Relaxed structures: P63/mmc Tl(0001) on P-3m1 Ti2O(0001)

3 cells of Tl(0001) on 4 of Ti2O(0001), with [01-10] along [11-20]; the film is strained by −2.7% and −2.7% in the plane and +3.2% along its normal. The learned potential PET-MAD placed the film on the substrate, for up to three pairs of terminations. DFT then relaxed up to 6 Å on each side of the interface, with the rest of the substrate held and the rest of the film rigid, and the same atoms of each slab alone.

The interface (O12Ti24Tl15), relaxed in r2SCAN+rVV10:
51
Lattice="5.8963 0 0 -2.9481 5.1063 0 0 0 40.32" pbc="T T F"
O -0.001 0.003 6.813
O 2.947 0.003 6.813
O -1.475 2.556 6.813
O 1.473 2.556 6.813
Ti -0.001 1.705 7.7
Ti 2.947 1.705 7.7
Ti -1.475 4.258 7.7
Ti 1.473 4.258 7.7
Ti 1.474 0.85 10.049
Ti 4.423 0.85 10.049
Ti 0 3.403 10.049
Ti 2.949 3.403 10.049
O 0 0 11.311
O 2.948 0 11.311
O -1.474 2.553 11.311
O 1.474 2.553 11.311
Ti 0 1.702 12.608
Ti 2.948 1.702 12.608
Ti -1.474 4.255 12.608
Ti 1.474 4.255 12.608
Ti 1.474 0.855 14.832
Ti 4.422 0.854 14.831
Ti 0 3.406 14.832
Ti 2.947 3.406 14.832
O 2.948 0.011 16.129
O -1.466 2.553 16.13
O 1.477 2.554 16.135
O 2.946 5.103 16.129
Ti 0.007 1.684 17.439
Ti 2.964 1.721 17.444
Ti -1.471 4.257 17.422
Ti 1.456 4.264 17.437
Ti 1.553 0.852 19.614
Ti -0.027 3.344 19.607
Ti 2.915 3.488 19.613
Ti 4.43 0.854 19.692
Tl 0.421 0.924 22.22
Tl 3.514 2.535 22.218
Tl 0.55 4.379 22.201
Tl 1.467 2.579 24.921
Tl -1.474 4.273 24.905
Tl 4.422 0.871 25
Tl 2.399 0.721 27.917
Tl -0.549 2.423 27.917
Tl 2.399 4.125 27.917
Tl 0.435 0.716 30.769
Tl 3.383 2.418 30.769
Tl 0.435 4.12 30.769
Tl 2.4 0.72 33.623
Tl -0.548 2.422 33.623
Tl 2.4 4.124 33.623

The strained slab of P63/mmc Tl(0001) alone (Tl15), relaxed in r2SCAN+rVV10:
15
Lattice="5.8963 0 0 -2.9481 5.1063 0 0 0 25.6" pbc="T T F"
Tl 0.542 0.942 7.03
Tl 3.491 2.644 7.032
Tl 0.543 4.347 7.03
Tl 4.486 0.959 9.916
Tl 1.537 2.661 9.913
Tl -1.41 4.363 9.914
Tl 2.504 0.893 12.816
Tl -0.444 2.595 12.816
Tl 2.504 4.297 12.816
Tl 0.54 0.887 15.669
Tl 3.488 2.589 15.669
Tl 0.54 4.292 15.669
Tl 2.505 0.891 18.522
Tl -0.443 2.593 18.522
Tl 2.505 4.296 18.522
